Relaxed surfaces of FeMn3 (R-3m)

Miller indices refer to the conventional cell with roughly a = 2.6 Å, c = 26.0 Å. A slab's termination, or an adsorbate's site, needn't be the most stable one. Unless it was free, the lattice is the bulk crystal's, which may come from another functional.

A (0001) slab (4 Fe and 12 Mn atoms), relaxed in r2SCAN with the first 8 atoms held:
16
Lattice="2.6086 0 0 0 4.588 0 0 0 29.2906" pbc="T T F"
Mn 1.304 0.636 11.411
Mn 0 2.93 11.411
Mn 1.304 2.183 13.609
Mn 0 4.477 13.609
Fe 0 1.271 15.681
Fe 1.304 3.565 15.681
Mn 1.304 0.359 17.754
Mn 0 2.653 17.754
Fe 1.304 2.263 7.189
Fe 0 4.557 7.189
Mn 0 1.365 9.224
Mn 1.304 3.659 9.224
Mn 1.304 1.955 19.952
Mn 0 4.249 19.952
Mn 0 1.386 22.181
Mn 1.304 3.68 22.181

A (10-14) slab (6 Fe and 18 Mn atoms), relaxed in r2SCAN:
24
Lattice="2.6086 0 0 0 9.1628 0 0 0 25.1728" pbc="T T F"
Mn 1.304 8.735 7.007
Mn 0 6.395 7.128
Mn 1.304 4.042 7.302
Fe 0 1.804 7.366
Mn 0 0.24 9.255
Mn 1.304 7.086 9.323
Fe 1.304 2.542 9.423
Mn 0 4.789 9.475
Mn 1.304 1.058 11.411
Fe 0 3.331 11.522
Mn 0 7.905 11.497
Mn 1.304 5.592 11.617
Mn 0 1.882 13.556
Fe 1.304 4.142 13.651
Mn 1.304 8.731 13.675
Mn 0 6.416 13.762
Mn 1.304 2.685 15.698
Fe 0 4.931 15.75
Mn 0 0.387 15.849
Mn 1.304 7.234 15.917
Fe 1.304 5.67 17.807
Mn 0 3.431 17.871
Mn 1.304 1.078 18.045
Mn 0 7.902 18.166

A (01-18) slab (6 Fe and 18 Mn atoms), relaxed in r2SCAN:
24
Lattice="2.6086 0 0 0 10.358 0 0 0 23.8039" pbc="T T F"
Mn 0 2.615 7.198
Mn 0 5.353 7.158
Mn 0 10.231 7.239
Fe 0 7.777 7.265
Mn 1.304 4.011 9.015
Mn 1.304 1.3 9.055
Fe 1.304 6.494 9.1
Mn 1.304 8.969 9.165
Mn 0 2.704 10.888
Mn 0 0.013 10.95
Fe 0 5.196 10.97
Mn 0 7.673 11.029
Mn 1.304 1.411 12.775
Fe 1.304 3.888 12.834
Mn 1.304 6.38 12.916
Mn 1.304 9.071 12.854
Mn 0 0.115 14.638
Fe 0 2.59 14.704
Mn 0 7.784 14.748
Mn 0 5.073 14.789
Fe 1.304 1.307 16.539
Mn 1.304 3.731 16.646
Mn 1.304 6.469 16.606
Mn 1.304 9.211 16.565

A (10-17) slab (24 Fe and 72 Mn atoms), relaxed in r2SCAN:
96
Lattice="5.2778 0 0 2.3308 19.9619 0 0 0 25.9237" pbc="T T F"
Fe 1.441 1.654 7.449
Fe 4.08 1.654 7.449
Mn 1.78 9.043 7.548
Mn 4.419 9.043 7.548
Mn 2.743 19.217 7.457
Mn 5.382 19.217 7.457
Mn 2.934 6.603 7.849
Mn 5.573 6.603 7.849
Mn 4.018 16.734 7.793
Mn 6.657 16.734 7.793
Mn 1.451 4.231 8.257
Mn 4.089 4.231 8.257
Mn 2.634 14.37 8.26
Mn 5.273 14.37 8.26
Fe 2.825 2.405 9.327
Fe 5.464 2.405 9.327
Fe 3.92 12.44 9.328
Fe 6.558 12.44 9.328
Mn 2.747 10.278 9.54
Mn 5.386 10.278 9.54
Mn 1.614 0.289 9.625
Mn 4.252 0.289 9.625
Mn 1.373 7.917 9.865
Mn 4.012 7.917 9.865
Mn 2.542 17.918 9.855
Mn 5.18 17.918 9.855
Mn 2.652 5.55 10.276
Mn 5.29 5.55 10.276
Mn 3.838 15.567 10.3
Mn 6.477 15.567 10.3
Fe 1.435 3.554 11.11
Fe 4.074 3.554 11.11
Fe 2.616 13.568 11.103
Fe 5.255 13.568 11.103
Mn 1.475 11.423 11.646
Mn 4.114 11.423 11.646
Mn 0.27 1.443 11.657
Mn 2.909 1.443 11.657
Mn 2.685 9.098 11.918
Mn 5.324 9.098 11.918
Mn 3.856 19.075 11.935
Mn 6.494 19.075 11.935
Mn 1.327 6.75 12.302
Mn 3.966 6.75 12.302
Mn 2.491 16.749 12.289
Mn 5.13 16.749 12.289
Fe 2.751 4.675 12.95
Fe 5.39 4.675 12.95
Fe 3.933 14.692 12.974
Fe 6.572 14.692 12.974
Mn 1.554 2.618 13.635
Mn 4.193 2.618 13.635
Mn 2.718 12.617 13.622
Mn 5.357 12.617 13.622
Mn 0.19 0.292 13.989
Mn 2.829 0.292 13.989
Mn 1.36 10.269 14.006
Mn 3.999 10.269 14.006
Mn 2.57 7.944 14.278
Mn 5.209 7.944 14.278
Mn 3.776 17.924 14.266
Mn 6.414 17.924 14.266
Fe 1.429 5.799 14.82
Fe 4.068 5.799 14.82
Fe 2.61 15.812 14.814
Fe 5.249 15.812 14.814
Mn 2.846 3.799 15.624
Mn 5.485 3.799 15.624
Mn 4.033 13.817 15.648
Mn 6.671 13.817 15.648
Mn 1.504 1.449 16.068
Mn 4.143 1.449 16.068
Mn 2.672 11.449 16.059
Mn 5.311 11.449 16.059
Mn 2.432 19.077 16.298
Mn 5.071 19.077 16.298
Mn 1.298 9.089 16.384
Mn 3.937 9.089 16.384
Fe 2.765 6.926 16.595
Fe 5.404 6.926 16.595
Fe 3.859 16.961 16.597
Fe 6.498 16.961 16.597
Mn 1.411 4.996 17.663
Mn 4.05 4.996 17.663
Mn 2.595 15.136 17.667
Mn 5.234 15.136 17.667
Mn 2.666 2.632 18.131
Mn 5.305 2.632 18.131
Mn 3.75 12.763 18.075
Mn 6.389 12.763 18.075
Mn 2.265 10.324 18.376
Mn 4.904 10.324 18.376
Mn 1.302 0.15 18.467
Mn 3.941 0.15 18.467
Fe 2.605 17.712 18.475
Fe 5.243 17.712 18.475

A (0 1 -1 11) slab (14 Fe and 42 Mn atoms), relaxed in r2SCAN with the first 20 atoms held:
56
Lattice="5.2778 0 0 0.9847 12.0096 0 0 0 25.2401" pbc="T T F"
Mn 3.535 11.409 10.695
Mn 6.174 11.409 10.695
Mn 2.547 2.019 11.172
Mn 5.186 2.019 11.172
Mn 2.543 4.639 11.649
Mn 5.182 4.639 11.649
Fe 2.394 7.227 11.978
Fe 5.033 7.227 11.978
Mn 2.246 9.815 12.308
Mn 4.885 9.815 12.308
Mn 1.257 0.425 12.785
Mn 3.896 0.425 12.785
Mn 1.253 3.045 13.262
Mn 3.892 3.045 13.262
Fe 1.105 5.633 13.591
Fe 3.744 5.633 13.591
Mn 0.957 8.221 13.921
Mn 3.596 8.221 13.921
Mn 0.953 10.841 14.398
Mn 3.592 10.841 14.398
Mn 2.517 2.587 7.248
Mn 5.156 2.588 7.248
Fe 3.425 11.873 7.337
Fe 6.064 11.873 7.337
Mn 2.438 5.388 7.684
Mn 5.077 5.388 7.684
Mn 3.173 7.963 8.048
Mn 5.812 7.963 8.048
Fe 2.124 10.213 8.741
Fe 4.763 10.213 8.741
Mn 1.145 1.042 9.046
Mn 3.784 1.042 9.046
Mn 1.178 3.679 9.435
Mn 3.817 3.679 9.435
Mn 1.335 6.288 9.927
Mn 3.973 6.288 9.927
Fe 1.067 8.781 10.383
Fe 3.706 8.781 10.383
Mn 2.65 1.386 14.898
Mn 5.29 1.386 14.898
Fe 2.488 4.066 15.23
Fe 5.127 4.067 15.23
Mn 2.245 6.612 15.57
Mn 4.883 6.612 15.57
Mn 2.169 9.184 16.134
Mn 4.808 9.184 16.134
Fe 1.21 2.462 16.726
Fe 3.85 2.458 16.725
Mn 2.484 11.804 16.713
Mn 5.123 11.802 16.712
Mn 1.05 4.99 17.34
Mn 3.689 4.987 17.34
Mn 2.952 7.494 18.046
Mn 5.591 7.496 18.046
Mn 1.134 9.975 18.394
Mn 3.773 9.974 18.394

A (1 0 -1 10) slab (8 Fe and 24 Mn atoms), relaxed in r2SCAN:
32
Lattice="2.6086 0 0 0 11.6379 0 0 0 27.9568" pbc="T T F"
Mn 0 8.831 7.052
Mn 1.304 6.644 7.97
Fe 0 1.008 8.217
Mn 1.304 10.388 8.74
Mn 0 4.437 8.916
Mn 0 8.2 9.727
Fe 1.304 2.439 9.864
Mn 0 0.265 10.524
Mn 1.304 6.063 10.661
Mn 1.304 9.76 11.415
Fe 0 3.949 11.474
Mn 1.304 1.808 12.215
Mn 0 7.628 12.379
Fe 1.304 5.504 13.128
Mn 0 11.318 13.131
Mn 0 3.37 13.892
Mn 1.304 9.192 14.065
Mn 1.304 1.244 14.826
Fe 0 7.058 14.829
Mn 1.304 4.933 15.579
Mn 0 10.754 15.742
Mn 0 2.802 16.542
Fe 1.304 8.613 16.483
Mn 0 6.499 17.297
Mn 1.304 0.659 17.432
Fe 0 10.123 18.093
Mn 1.304 4.362 18.231
Mn 1.304 8.126 19.041
Mn 0 2.173 19.218
Fe 1.304 11.552 19.74
Mn 0 5.919 19.988
Mn 1.304 3.731 20.905
